Relaxed surfaces of AgIn2PSe2 (I-4m2)

Miller indices refer to the conventional cell with roughly a = 4.3 Å, c = 18.6 Å. A slab's termination, or an adsorbate's site, needn't be the most stable one. Unless it was free, the lattice is the bulk crystal's, which may come from another functional.

A (001) slab (4 Ag, 8 In, 4 P and 8 Se atoms), relaxed in r2SCAN+rVV10:
24
Lattice="5.9121 0 0 0 5.9121 0 0 0 32.8556" pbc="T T F"
Ag 0 0 8.53
Se 4.194 1.718 8.758
Se 1.718 4.194 8.758
In 2.956 0 10.341
In 0 2.956 10.341
P 1.455 1.455 11.814
P 4.457 4.457 11.814
In 2.956 2.956 13.233
In 0 0 13.308
Se 4.418 1.494 14.832
Se 1.494 4.418 14.832
Ag 2.956 0 16.428
Ag 0 2.956 16.428
Se 1.462 1.462 18.024
Se 4.45 4.45 18.024
In 2.956 2.956 19.548
In 0 0 19.622
P 4.411 1.501 21.042
P 1.501 4.411 21.042
In 2.956 0 22.514
In 0 2.956 22.514
Se 1.238 1.238 24.098
Se 4.674 4.674 24.098
Ag 2.956 2.956 24.325

A (001) slab (2 Ag, 4 In, 2 P and 4 Se atoms), relaxed in r2SCAN+rVV10 with the first 6 atoms held:
12
Lattice="4.1805 0 0 0 4.1805 0 0 0 31.2595" pbc="T T F"
P 0 2.09 11.814
In 0 0 13.271
Se 2.09 0 14.832
Ag 2.09 2.09 16.428
Se 0 2.09 18.024
In 0 0 19.585
Ag 0 0 7.338
Se 2.09 0 8.733
In 2.09 2.09 10.375
P 2.09 0 21.006
In 2.09 2.09 22.519
Se 0 2.09 24.037
